Relaxed structures from a DFT study of the I2 stacking fault on (0001) in a random wurtzite Zn0.833Mg0.167O alloy

They can include metastable forms and reference structures, such as a clean host or a free molecule. Learned potentials proposed many of the starting structures, and made any amorphous part.

The alloy (Mg12O72Zn60), relaxed in r2SCAN:
144
Lattice="9.7194 -5.6115 0 0 11.223 0 1.6199 -0.9353 15.6258" pbc="T T T"
Zn 8.103 -4.666 0.305
Zn 6.476 -1.868 0.313
Zn 9.715 -1.868 0.3
Mg 1.623 0.927 0.298
Zn 4.831 0.939 0.308
Zn 8.098 0.933 0.311
Mg 3.248 3.738 0.301
Zn 9.723 3.734 0.309
Zn 6.485 3.76 0.306
Zn 1.613 6.537 0.302
Zn 4.867 6.546 0.303
Zn 3.229 9.337 0.303
O 8.106 -4.672 2.283
O 6.473 -1.864 2.287
O 9.725 -1.868 2.28
O 1.62 0.933 2.268
O 4.854 0.928 2.286
O 8.088 0.941 2.286
O 3.244 3.738 2.27
O 6.476 3.742 2.284
O 9.713 3.738 2.285
O 1.619 6.539 2.28
O 4.861 6.55 2.282
O 3.236 9.349 2.279
Zn 6.486 -3.736 2.906
Zn 9.73 -3.735 2.915
Mg 4.846 -0.939 2.891
Zn 8.105 -0.935 2.902
Zn 3.235 1.87 2.918
Mg 6.463 1.874 2.888
Zn 9.721 1.859 2.91
Zn 1.631 4.67 2.918
Zn 4.857 4.679 2.915
Zn 8.089 4.683 2.915
Zn 3.233 7.48 2.905
Zn 1.618 10.284 2.911
O 6.481 -3.741 4.89
O 9.72 -3.739 4.895
O 1.612 -0.924 4.893
O 4.857 -0.935 4.867
O 8.095 -0.927 4.889
O 3.238 1.873 4.902
O 6.488 1.874 4.865
O 9.714 1.878 4.893
O 1.624 4.679 4.897
O 4.863 4.668 4.898
O 8.114 4.668 4.899
O 3.244 7.483 4.889
Mg 9.717 -5.601 5.517
Zn 4.864 -2.797 5.521
Zn 8.1 -2.795 5.513
Zn 3.245 -0.006 5.522
Zn 6.465 0.009 5.518
Zn 9.719 0.005 5.516
Zn 1.612 2.81 5.533
Zn 4.874 2.788 5.532
Mg 8.092 2.801 5.521
Zn 3.251 5.616 5.528
Zn 6.49 5.607 5.509
Zn 1.624 8.425 5.508
O 9.719 -5.608 7.486
O 4.857 -2.802 7.501
O 8.093 -2.804 7.498
O 3.243 0.007 7.506
O 6.477 -0.001 7.501
O 9.727 0.01 7.501
O 1.627 2.815 7.52
O 4.864 2.806 7.518
O 8.107 2.803 7.488
O 3.228 5.611 7.509
O 6.483 5.611 7.498
O 1.619 8.417 7.496
Zn 8.102 -4.675 8.128
Zn 3.233 -1.864 8.123
Zn 6.476 -1.871 8.136
Zn 9.706 -1.863 8.12
Zn 1.612 0.933 8.134
Zn 8.1 0.933 8.128
Mg 3.252 3.749 8.127
Zn 6.499 3.738 8.133
Zn 9.723 3.749 8.127
Zn 4.856 6.544 8.114
Mg 1.621 6.559 8.124
Zn 4.865 0.932 8.15
O 8.11 -4.673 10.102
O 6.476 -1.872 10.114
O 9.724 -1.868 10.101
O 1.624 0.943 10.11
O 4.858 0.949 10.133
O 8.094 0.939 10.104
O 3.242 3.727 10.092
O 6.482 3.744 10.108
O 9.724 3.738 10.101
O 1.617 6.542 10.089
O 4.858 6.541 10.097
O 3.237 9.347 10.102
Zn 9.73 -5.617 10.725
Zn 8.108 -2.801 10.729
Zn 3.234 -0.013 10.738
Zn 6.48 0 10.744
Zn 9.714 0.003 10.73
Mg 1.62 2.814 10.718
Mg 4.865 2.828 10.731
Zn 8.103 2.812 10.731
Zn 3.233 5.597 10.72
Zn 6.49 5.618 10.721
Zn 1.62 8.404 10.733
Zn 4.852 8.406 10.733
O 4.868 -2.804 12.709
O 8.101 -2.806 12.706
O 3.248 -0.001 12.721
O 6.475 -0.011 12.722
O 9.715 -0.005 12.707
O 1.625 2.803 12.686
O 4.863 2.802 12.701
O 8.098 2.803 12.708
O 3.235 5.607 12.698
O 6.481 5.617 12.699
O 9.722 5.606 12.702
O 1.615 8.409 12.704
Zn 8.107 -4.677 13.324
Mg 6.489 -1.878 13.328
Zn 9.73 -1.883 13.329
Zn 1.617 0.936 13.333
Mg 4.869 0.94 13.324
Zn 8.095 0.93 13.337
Zn 3.24 3.738 13.336
Zn 9.718 3.738 13.333
Zn 6.478 3.751 13.332
Zn 1.616 6.539 13.33
Zn 4.852 6.545 13.322
Zn 3.234 9.338 13.328
O 8.102 -4.673 15.303
O 6.473 -1.874 15.301
O 9.716 -1.87 15.305
O 1.629 0.934 15.31
O 4.842 0.944 15.292
O 8.092 0.939 15.321
O 3.248 3.731 15.31
O 6.476 3.741 15.307
O 9.727 3.747 15.308
O 1.617 6.542 15.305
O 4.858 6.535 15.3
O 3.237 9.352 15.307

The alloy (Mg12O72Zn60), relaxed in r2SCAN:
144
Lattice="9.7194 -5.6115 0 0 11.223 0 -1.6199 -0.9353 15.6262" pbc="T T T"
Zn 8.103 -4.665 0.306
Zn 3.231 -1.885 0.304
Zn 6.478 -1.867 0.313
Mg 1.624 0.927 0.296
Zn 4.835 0.941 0.309
Zn 8.101 0.93 0.306
Zn -0.004 3.741 0.303
Mg 3.25 3.738 0.302
Zn 6.485 3.761 0.306
Zn 1.615 6.536 0.303
Zn 4.868 6.547 0.304
Zn 0.005 9.344 0.303
O 8.103 -4.671 2.283
O 3.237 -1.871 2.281
O 6.474 -1.858 2.286
O 1.619 0.93 2.267
O 4.864 0.935 2.287
O 8.097 0.933 2.281
O 0.007 3.735 2.283
O 3.246 3.737 2.271
O 6.478 3.745 2.283
O 1.622 6.536 2.282
O 4.864 6.554 2.283
O -0.004 9.346 2.281
Zn 6.488 -3.725 2.909
Zn 1.614 -0.939 2.909
Mg 4.848 -0.933 2.889
Zn 8.11 -0.94 2.907
Zn 0.01 1.866 2.921
Zn 3.234 1.865 2.914
Mg 6.484 1.876 2.885
Zn 1.63 4.665 2.919
Zn 4.856 4.684 2.918
Zn 8.1 4.68 2.907
Zn 0.002 7.47 2.904
Zn 3.234 7.483 2.905
O 6.476 -3.737 4.893
O 1.617 -0.937 4.891
O 4.855 -0.926 4.865
O 8.099 -0.93 4.893
O -0.005 1.873 4.902
O 3.245 1.87 4.897
O 6.466 1.882 4.862
O 1.622 4.668 4.9
O 4.873 4.669 4.9
O 8.089 4.687 4.891
O -0.001 7.482 4.888
O 3.241 7.482 4.89
Zn 4.858 -2.788 5.514
Zn 8.087 -2.798 5.53
Zn -0.003 -0.005 5.521
Zn 3.237 -0.004 5.524
Zn 6.471 0.013 5.513
Zn 1.625 2.791 5.536
Mg 4.857 2.803 5.524
Zn 8.092 2.809 5.505
Zn 0.006 5.614 5.526
Zn 3.249 5.607 5.511
Mg 6.476 5.625 5.516
Zn 1.619 8.415 5.52
O 4.852 -2.803 7.497
O 8.105 -2.795 7.518
O 0.001 0.007 7.506
O 3.238 -0.003 7.508
O 6.485 0.012 7.496
O 1.623 2.806 7.523
O 4.869 2.804 7.491
O 8.096 2.805 7.492
O -0.013 5.61 7.508
O 3.243 5.61 7.499
O 6.478 5.617 7.485
O 1.615 8.418 7.502
Zn 8.091 -4.676 8.133
Zn 3.233 -1.874 8.138
Zn 6.465 -1.861 8.118
Zn 1.624 0.93 8.15
Zn 4.859 0.934 8.131
Mg 8.099 0.947 8.122
Mg 0.01 3.749 8.128
Zn 3.259 3.738 8.134
Zn 6.484 3.752 8.128
Zn 1.615 6.542 8.115
Zn 4.862 6.549 8.128
Zn -0.009 9.358 8.12
O 8.103 -4.668 10.11
O 3.235 -1.873 10.116
O 6.483 -1.867 10.1
O 1.617 0.949 10.133
O 4.855 0.939 10.107
O 8.096 0.93 10.088
O 0.001 3.727 10.093
O 3.243 3.744 10.109
O 6.484 3.738 10.101
O 1.617 6.54 10.098
O 4.87 6.551 10.101
O -0.004 9.346 10.101
Zn 4.868 -2.801 10.729
Mg 8.098 -2.798 10.717
Zn -0.006 -0.013 10.737
Zn 3.239 0 10.744
Zn 6.474 0.003 10.731
Mg 1.624 2.828 10.731
Zn 4.863 2.813 10.732
Zn 8.099 2.792 10.732
Zn -0.007 5.597 10.72
Zn 3.249 5.619 10.721
Zn 6.49 5.607 10.725
Zn 1.61 8.406 10.733
O 4.861 -2.806 12.706
O 8.106 -2.809 12.685
O 0.009 -0.001 12.721
O 3.236 -0.011 12.723
O 6.476 -0.006 12.707
O 1.623 2.803 12.701
O 4.859 2.803 12.709
O 8.095 2.798 12.704
O -0.004 5.606 12.699
O 3.241 5.618 12.7
O 6.483 5.607 12.702
O 1.628 8.419 12.71
Zn 8.097 -4.675 13.333
Mg 3.25 -1.878 13.329
Zn 6.491 -1.884 13.328
Mg 1.63 0.941 13.324
Zn 4.856 0.931 13.337
Zn 8.097 0.928 13.329
Zn 0 3.738 13.338
Zn 6.479 3.739 13.333
Zn 3.238 3.751 13.332
Zn 1.613 6.545 13.323
Zn 4.868 6.547 13.325
Zn -0.005 9.339 13.327
O 8.11 -4.679 15.309
O 3.234 -1.872 15.302
O 6.479 -1.873 15.303
O 1.604 0.944 15.293
O 4.855 0.939 15.321
O 8.1 0.929 15.304
O 0.008 3.73 15.312
O 3.237 3.742 15.308
O 6.488 3.748 15.308
O 1.619 6.535 15.302
O 4.862 6.551 15.303
O -0.001 9.352 15.306

The alloy (Mg12O72Zn60), relaxed in r2SCAN:
144
Lattice="9.7194 -5.6115 0 0 11.223 0 0 1.8705 15.6256" pbc="T T T"
Zn 6.478 -1.869 0.316
Zn 9.714 -1.869 0.304
Mg 1.625 0.927 0.293
Zn 4.835 0.941 0.307
Zn 8.099 0.934 0.309
Mg 3.247 3.739 0.3
Zn 6.484 3.762 0.305
Zn 1.614 6.537 0.305
Zn 4.867 6.548 0.305
Zn 8.103 6.559 0.306
Zn 0.005 9.345 0.303
Zn 3.23 9.337 0.305
O 6.476 -1.863 2.289
O 1.624 0.929 2.263
O 4.864 0.932 2.286
O 8.09 0.943 2.285
O 0.004 3.739 2.284
O 3.239 3.738 2.269
O 6.476 3.749 2.282
O 9.716 3.736 2.281
O 1.618 6.539 2.283
O 4.86 6.552 2.284
O 8.104 6.553 2.283
O 3.238 9.348 2.282
Mg 4.849 -0.936 2.889
Zn 8.107 -0.929 2.905
Zn 0.017 1.864 2.914
Zn 3.239 1.868 2.909
Mg 6.473 1.884 2.887
Zn 1.626 4.67 2.922
Zn 4.85 4.679 2.913
Zn 8.1 4.68 2.908
Zn -0.001 7.474 2.91
Zn 3.232 7.48 2.911
Zn 6.483 7.49 2.915
Zn 1.616 10.284 2.907
O 9.712 -3.731 4.894
O 4.86 -0.936 4.865
O 8.095 -0.932 4.892
O 3.238 1.867 4.892
O 6.475 1.877 4.864
O 1.615 4.679 4.903
O 4.863 4.676 4.895
O 8.094 4.684 4.891
O 0.001 7.485 4.894
O 3.243 7.475 4.896
O 6.494 7.476 4.898
O 1.624 10.288 4.889
Mg 8.098 -2.793 5.515
Zn 3.249 -0.006 5.523
Zn 6.472 0.012 5.513
Zn 9.706 0.005 5.53
Zn 1.621 2.802 5.523
Zn 4.858 2.803 5.523
Zn 8.091 2.807 5.516
Zn 3.245 5.599 5.534
Mg 6.475 5.61 5.516
Zn 1.627 8.419 5.526
Zn 4.87 8.419 5.51
Zn 0.004 11.229 5.509
O 8.099 -2.801 7.485
O 3.237 0 7.503
O 6.471 0.002 7.495
O 1.622 2.813 7.508
O 4.859 2.803 7.507
O 8.106 2.815 7.499
O 0.006 5.621 7.519
O 3.242 5.612 7.522
O 6.489 5.61 7.486
O 1.607 8.415 7.507
O 4.863 8.417 7.496
O -0.001 11.222 7.497
Zn 6.483 -1.869 8.128
Zn 9.711 -1.872 8.134
Zn 1.614 0.941 8.122
Zn 4.854 0.933 8.139
Zn 8.084 0.942 8.119
Zn 3.246 3.737 8.15
Zn 6.48 3.741 8.129
Zn 4.88 6.543 8.131
Mg 1.629 6.554 8.128
Zn 8.103 6.556 8.126
Zn 3.235 9.346 8.115
Mg 0 9.363 8.123
O 6.49 -1.866 10.101
O 1.617 0.929 10.103
O 4.856 0.933 10.117
O 8.103 0.938 10.1
O 0.004 3.749 10.111
O 6.475 3.746 10.105
O 9.716 3.736 10.088
O 3.238 3.755 10.133
O 1.621 6.533 10.093
O 8.104 6.544 10.1
O 4.863 6.551 10.106
O 3.238 9.346 10.098
Zn 8.11 -2.811 10.725
Zn 3.231 -0.012 10.733
Zn 6.488 0.005 10.73
Mg 9.718 0.008 10.718
Zn 1.614 2.793 10.737
Zn 4.86 2.806 10.744
Zn 8.093 2.808 10.73
Mg 3.245 5.634 10.73
Zn 6.483 5.619 10.73
Zn 1.613 8.403 10.72
Zn 4.87 8.424 10.721
Zn 0 11.21 10.731
O 8.102 -2.81 12.702
O 3.249 0.002 12.71
O 6.481 0 12.707
O 1.629 2.805 12.722
O 4.856 2.794 12.722
O 8.095 2.8 12.706
O 0.005 5.609 12.686
O 3.242 5.609 12.7
O 6.478 5.61 12.708
O 9.714 5.604 12.704
O 1.616 8.413 12.698
O 4.861 8.424 12.699
Zn 6.487 -1.871 13.325
Zn 9.716 -1.869 13.333
Zn 1.615 0.921 13.326
Mg 4.87 0.927 13.33
Zn 8.11 0.923 13.33
Mg 3.25 3.747 13.323
Zn 6.476 3.737 13.336
Zn 9.716 3.733 13.329
Zn 1.62 6.544 13.337
Zn 8.099 6.544 13.333
Zn 4.858 6.557 13.332
Zn 3.232 9.351 13.323
O 6.481 -1.867 15.303
O 1.619 0.934 15.305
O 4.854 0.933 15.304
O 8.097 0.935 15.305
O 0.01 3.74 15.309
O 6.474 3.747 15.32
O 9.718 3.736 15.304
O 3.224 3.75 15.291
O 1.626 6.537 15.311
O 4.855 6.549 15.308
O 8.108 6.554 15.307
O 3.237 9.34 15.301

The alloy (Mg12O72Zn60), relaxed in r2SCAN:
144
Lattice="9.7194 -5.6115 0 0 11.223 0 -1.6199 0.9353 15.6268" pbc="T T T"
Zn 8.102 -4.666 0.314
Zn 6.476 -1.868 0.313
Mg 1.625 0.925 0.295
Zn 4.834 0.939 0.306
Zn 8.099 0.931 0.309
Zn -0.005 3.741 0.299
Mg 3.249 3.738 0.299
Zn 6.485 3.759 0.316
Zn 1.613 6.539 0.302
Zn 4.866 6.549 0.3
Zn 0.004 9.344 0.305
Zn 3.23 9.339 0.301
O 8.105 -4.671 2.295
O 6.472 -1.862 2.286
O 1.627 0.93 2.264
O 4.86 0.928 2.284
O 8.092 0.932 2.283
O 0.007 3.738 2.278
O 3.24 3.74 2.266
O 6.474 3.74 2.297
O 1.616 6.542 2.279
O 4.856 6.557 2.278
O -0.005 9.347 2.283
O 3.235 9.354 2.278
Zn 6.479 -3.731 2.907
Mg 4.846 -0.938 2.891
Zn 8.109 -0.943 2.903
Zn 0.022 1.87 2.913
Zn 3.241 1.871 2.908
Mg 6.473 1.866 2.887
Zn 1.627 4.672 2.912
Zn 4.847 4.688 2.909
Zn 8.099 4.676 2.915
Zn -0.004 7.471 2.908
Zn 3.227 7.487 2.901
Zn 1.613 10.286 2.909
O 6.486 -3.743 4.884
O 1.619 -0.928 4.886
O 4.858 -0.933 4.862
O 8.101 -0.94 4.883
O 0.005 1.869 4.887
O 3.247 1.877 4.886
O 6.476 1.877 4.857
O 1.617 4.684 4.885
O 4.856 4.681 4.884
O 8.086 4.68 4.892
O -0.008 7.483 4.885
O 3.235 7.494 4.879
Mg 8.107 -4.674 5.492
Zn 3.244 -1.859 5.515
Zn 6.47 -1.87 5.508
Zn 1.63 0.946 5.516
Zn 4.872 0.931 5.51
Zn 8.08 0.932 5.513
Zn 0.005 3.736 5.517
Mg 6.468 3.736 5.492
Zn 3.235 3.751 5.515
Zn 1.62 6.558 5.513
Zn 4.853 6.557 5.497
Zn -0.005 9.36 5.506
O 3.246 -1.863 7.495
O 6.49 -1.867 7.491
O 1.623 0.936 7.501
O 4.861 0.941 7.492
O 8.108 0.947 7.496
O 0.003 3.745 7.5
O 3.232 3.747 7.5
O 6.484 3.736 7.465
O 1.614 6.548 7.493
O 8.102 6.541 7.467
O 4.865 6.552 7.484
O -0.011 9.347 7.494
Zn 4.869 -2.801 8.118
Zn 8.107 -2.825 8.123
Zn 3.245 0.006 8.133
Zn 6.485 0.009 8.115
Zn 1.615 2.8 8.143
Zn 4.861 2.821 8.118
Mg 8.087 2.811 8.124
Mg -0.002 5.613 8.115
Zn 3.246 5.628 8.118
Zn 6.482 5.603 8.11
Zn 1.623 8.424 8.109
Zn -0.001 11.219 8.119
O 4.871 -2.804 10.099
O 8.106 -2.797 10.106
O 3.239 -0.001 10.117
O 6.492 -0.001 10.103
O 1.617 2.825 10.133
O 4.858 2.81 10.101
O 8.096 2.799 10.091
O 0 5.592 10.088
O 3.237 5.615 10.103
O 6.485 5.606 10.092
O 1.618 8.411 10.098
O -0.003 11.218 10.103
Zn 6.492 -3.749 10.719
Zn 4.872 -0.932 10.726
Mg 8.102 -0.932 10.736
Zn -0.005 1.859 10.737
Zn 3.241 1.874 10.74
Zn 6.472 1.87 10.732
Mg 1.624 4.701 10.745
Zn 4.861 4.686 10.726
Zn 8.098 4.663 10.732
Zn -0.006 7.463 10.719
Zn 3.251 7.488 10.72
Zn 1.613 10.277 10.732
O 1.628 -0.933 12.709
O 4.862 -0.937 12.705
O 8.106 -0.941 12.699
O 0.009 1.869 12.722
O 3.237 1.86 12.72
O 6.474 1.864 12.708
O 1.624 4.674 12.711
O 4.859 4.674 12.705
O 8.093 4.669 12.704
O -0.005 7.476 12.697
O 3.242 7.487 12.7
O 6.483 7.475 12.698
Zn 4.87 -2.807 13.324
Zn 8.095 -2.81 13.338
Mg 3.251 -0.008 13.325
Zn 6.487 -0.013 13.332
Mg 1.631 2.809 13.325
Zn 4.855 2.803 13.338
Zn 8.095 2.798 13.328
Zn 0 5.611 13.343
Zn 3.242 5.622 13.336
Zn 6.477 5.609 13.336
Zn 1.613 8.416 13.32
Zn -0.006 11.208 13.326
O 4.864 -2.803 15.304
O 8.108 -2.811 15.314
O 3.234 -0.003 15.299
O 6.476 -0.001 15.306
O 1.604 2.814 15.293
O 4.854 2.812 15.323
O 8.096 2.801 15.303
O 0.007 5.602 15.315
O 3.239 5.612 15.312
O 6.485 5.618 15.312
O 1.617 8.406 15.299
O -0.003 11.221 15.305

The alloy (Mg12O72Zn60), relaxed in r2SCAN:
144
Lattice="9.7194 -5.6115 0 0 11.223 0 0 -1.8705 15.6263" pbc="T T T"
Zn 8.103 -4.666 0.315
Zn 3.23 -1.885 0.301
Zn 6.475 -1.869 0.314
Zn 9.715 -1.87 0.3
Mg 1.625 0.925 0.296
Zn 4.834 0.938 0.305
Zn 8.099 0.931 0.309
Mg 3.249 3.738 0.301
Zn 6.486 3.759 0.315
Zn 1.614 6.539 0.302
Zn 4.866 6.549 0.301
Zn 0.004 9.344 0.304
O 8.106 -4.67 2.295
O 3.236 -1.871 2.278
O 6.47 -1.862 2.287
O 1.627 0.929 2.264
O 4.86 0.927 2.283
O 8.091 0.932 2.284
O 0.008 3.738 2.279
O 3.243 3.74 2.268
O 6.476 3.74 2.296
O 9.716 3.734 2.282
O 1.618 6.541 2.279
O 4.858 6.557 2.28
Zn 6.48 -3.731 2.909
Zn 1.615 -0.938 2.907
Mg 4.845 -0.938 2.892
Zn 8.108 -0.944 2.902
Zn 0.024 1.871 2.915
Zn 3.241 1.87 2.909
Mg 6.472 1.866 2.885
Zn 9.716 1.858 2.906
Zn 1.629 4.671 2.913
Zn 4.851 4.688 2.91
Zn 8.101 4.677 2.913
Zn 3.229 7.486 2.904
O 6.488 -3.742 4.887
O 1.62 -0.935 4.885
O 4.855 -0.933 4.864
O 8.096 -0.939 4.882
O 0.008 1.871 4.887
O 3.245 1.876 4.885
O 6.471 1.878 4.856
O 9.712 1.868 4.884
O 1.62 4.682 4.886
O 4.868 4.681 4.886
O 8.091 4.683 4.891
O 3.237 7.49 4.883
Mg 8.112 -4.671 5.495
Zn 3.244 -1.862 5.521
Zn 6.465 -1.869 5.509
Zn 1.63 0.936 5.518
Zn 4.868 0.931 5.514
Zn 8.076 0.937 5.503
Zn 0 3.741 5.516
Mg 6.481 3.733 5.494
Zn 9.713 3.743 5.501
Zn 3.247 3.754 5.511
Zn 1.62 6.555 5.514
Zn 4.857 6.556 5.503
O 8.109 -4.672 7.47
O 3.243 -1.869 7.502
O 6.478 -1.866 7.493
O 1.623 0.941 7.5
O 4.85 0.943 7.497
O 8.095 0.936 7.487
O 3.235 3.741 7.494
O 6.482 3.748 7.466
O 0.009 3.751 7.498
O 1.61 6.541 7.495
O 4.867 6.552 7.491
O 0 9.348 7.489
Zn 4.864 -2.805 8.134
Zn 8.103 -2.802 8.114
Zn 0.002 -0.007 8.123
Zn 3.234 -0.004 8.143
Zn 6.471 0.01 8.119
Mg 9.705 0.006 8.114
Mg 1.619 2.808 8.117
Zn 4.87 2.825 8.122
Zn 8.089 2.808 8.114
Zn 3.246 5.617 8.109
Zn 6.494 5.616 8.118
Zn 1.622 8.413 8.117
O 4.858 -2.807 10.117
O 8.111 -2.807 10.101
O 0.005 0.012 10.107
O 3.237 0.02 10.133
O 6.475 0.004 10.103
O 9.715 -0.006 10.085
O 1.621 2.787 10.09
O 4.858 2.809 10.104
O 8.102 2.802 10.096
O 3.238 5.605 10.098
O 6.491 5.614 10.097
O 1.616 8.413 10.103
Zn 6.491 -3.737 10.726
Zn 1.614 -0.946 10.736
Zn 4.859 -0.933 10.741
Zn 8.092 -0.935 10.728
Mg 0.002 1.877 10.737
Mg 3.244 1.896 10.747
Zn 6.48 1.879 10.728
Zn 9.717 1.857 10.729
Zn 1.612 4.66 10.717
Zn 4.871 4.683 10.72
Zn 8.113 4.67 10.721
Zn 3.231 7.471 10.732
O 6.482 -3.743 12.704
O 1.628 -0.936 12.721
O 4.857 -0.946 12.721
O 8.095 -0.942 12.706
O 0.006 1.866 12.699
O 3.244 1.868 12.712
O 6.478 1.868 12.707
O 9.713 1.862 12.702
O 1.615 4.671 12.695
O 4.863 4.682 12.699
O 8.103 4.67 12.699
O 3.248 7.484 12.709
Zn 9.716 -5.616 13.338
Mg 4.87 -2.814 13.325
Zn 8.107 -2.818 13.332
Mg 3.25 0.003 13.325
Zn 6.476 -0.004 13.337
Zn 9.715 -0.007 13.327
Zn 1.621 2.806 13.343
Zn 4.862 2.817 13.337
Zn 8.098 2.803 13.335
Zn 3.232 5.61 13.319
Zn 6.489 5.61 13.325
Zn 1.613 8.402 13.324
O 4.854 -2.81 15.298
O 8.096 -2.807 15.306
O 0.009 -0.005 15.314
O 3.223 0.008 15.293
O 6.474 0.005 15.322
O 9.717 -0.006 15.302
O 1.628 2.797 15.315
O 4.859 2.806 15.312
O 8.106 2.812 15.311
O 3.237 5.6 15.298
O 6.484 5.614 15.304
O 1.617 8.415 15.304

The alloy (Mg12O72Zn60), relaxed in r2SCAN:
144
Lattice="9.7194 -5.6115 0 0 11.223 0 1.6199 0.9353 15.6261" pbc="T T T"
Zn 6.476 -1.868 0.313
Zn 9.715 -1.87 0.299
Mg 1.625 0.925 0.296
Zn 4.835 0.938 0.306
Zn 8.099 0.932 0.309
Mg 3.25 3.737 0.3
Zn 9.723 3.733 0.304
Zn 6.485 3.759 0.316
Zn 1.613 6.539 0.302
Zn 4.866 6.548 0.302
Zn 8.102 6.557 0.314
Zn 3.23 9.338 0.302
O 6.472 -1.861 2.286
O 9.728 -1.872 2.279
O 1.627 0.929 2.264
O 4.862 0.927 2.284
O 8.092 0.933 2.284
O 3.244 3.738 2.267
O 6.474 3.739 2.296
O 9.713 3.735 2.282
O 1.617 6.541 2.279
O 4.856 6.555 2.28
O 8.105 6.553 2.295
O 3.235 9.352 2.279
Zn 9.742 -3.741 2.911
Mg 4.846 -0.938 2.891
Zn 8.109 -0.943 2.902
Zn 3.243 1.869 2.907
Mg 6.473 1.867 2.889
Zn 9.717 1.859 2.906
Zn 1.631 4.671 2.912
Zn 4.85 4.687 2.915
Zn 8.097 4.677 2.914
Zn 3.228 7.484 2.906
Zn 6.478 7.492 2.906
Zn 1.613 10.284 2.908
O 9.725 -3.739 4.885
O 4.857 -0.933 4.862
O 8.101 -0.938 4.883
O 3.249 1.87 4.885
O 6.477 1.878 4.86
O 9.713 1.872 4.884
O 1.626 4.68 4.886
O 4.864 4.678 4.89
O 8.082 4.685 4.892
O 3.233 7.488 4.883
O 6.485 7.484 4.884
O 1.617 10.288 4.885
Zn 6.469 -1.867 5.508
Zn 9.727 -1.868 5.51
Zn 1.628 0.941 5.508
Zn 4.875 0.93 5.515
Zn 8.084 0.934 5.507
Zn 3.244 3.739 5.518
Mg 6.475 3.732 5.505
Zn 9.703 3.749 5.503
Zn 1.611 6.55 5.519
Zn 4.858 6.557 5.505
Mg 8.107 6.555 5.489
Zn 3.246 9.362 5.517
O 6.485 -1.864 7.492
O 9.728 -1.867 7.494
O 1.622 0.93 7.492
O 4.865 0.938 7.499
O 8.096 0.943 7.492
O 3.245 3.746 7.5
O 6.469 3.747 7.479
O 9.716 3.742 7.489
O 4.855 6.546 7.491
O 1.63 6.558 7.499
O 8.101 6.555 7.464
O 3.231 9.347 7.496
Zn 8.107 -2.806 8.117
Zn 3.246 -0.005 8.118
Zn 6.485 0.002 8.133
Zn 9.721 0.012 8.112
Zn 1.63 2.796 8.123
Zn 4.86 2.803 8.145
Zn 8.086 2.82 8.12
Mg 3.24 5.614 8.116
Zn 6.49 5.623 8.119
Zn 9.707 5.614 8.113
Mg 1.606 8.424 8.115
Zn 4.865 8.42 8.11
O 8.11 -2.804 10.097
O 3.237 -0.004 10.103
O 6.478 -0.002 10.117
O 9.73 0 10.1
O 1.626 2.817 10.108
O 4.858 2.825 10.133
O 8.094 2.81 10.103
O 3.24 5.593 10.089
O 6.478 5.614 10.101
O 9.722 5.609 10.095
O 1.616 8.412 10.085
O 4.857 8.41 10.098
Zn 9.732 -3.746 10.72
Zn 4.852 -0.947 10.733
Zn 8.112 -0.932 10.725
Zn 3.234 1.86 10.737
Zn 6.479 1.872 10.742
Zn 9.712 1.871 10.728
Mg 1.621 4.682 10.736
Mg 4.864 4.701 10.745
Zn 8.1 4.685 10.728
Zn 3.231 7.465 10.717
Zn 6.49 7.487 10.719
Zn 1.617 10.276 10.729
O 9.723 -3.747 12.699
O 4.868 -0.934 12.709
O 8.102 -0.937 12.704
O 3.249 1.87 12.722
O 6.476 1.86 12.721
O 9.715 1.865 12.705
O 1.626 4.672 12.698
O 4.864 4.674 12.71
O 8.098 4.674 12.706
O 3.235 7.477 12.695
O 6.482 7.487 12.699
O 1.613 10.28 12.702
Zn 8.109 -2.807 13.324
Zn 3.234 -0.015 13.325
Mg 6.491 -0.008 13.325
Zn 9.727 -0.012 13.331
Zn 1.616 2.802 13.338
Mg 4.871 2.81 13.326
Zn 8.096 2.803 13.337
Zn 3.241 5.612 13.343
Zn 6.482 5.622 13.337
Zn 9.718 5.609 13.335
Zn 1.616 8.41 13.327
Zn 4.852 8.415 13.319
O 8.103 -2.803 15.304
O 3.237 -0.002 15.304
O 6.473 -0.004 15.299
O 9.716 -0.001 15.305
O 1.629 2.801 15.314
O 4.844 2.813 15.293
O 8.094 2.811 15.322
O 3.248 5.602 15.314
O 6.479 5.612 15.312
O 9.725 5.618 15.311
O 1.617 8.412 15.302
O 4.857 8.406 15.298
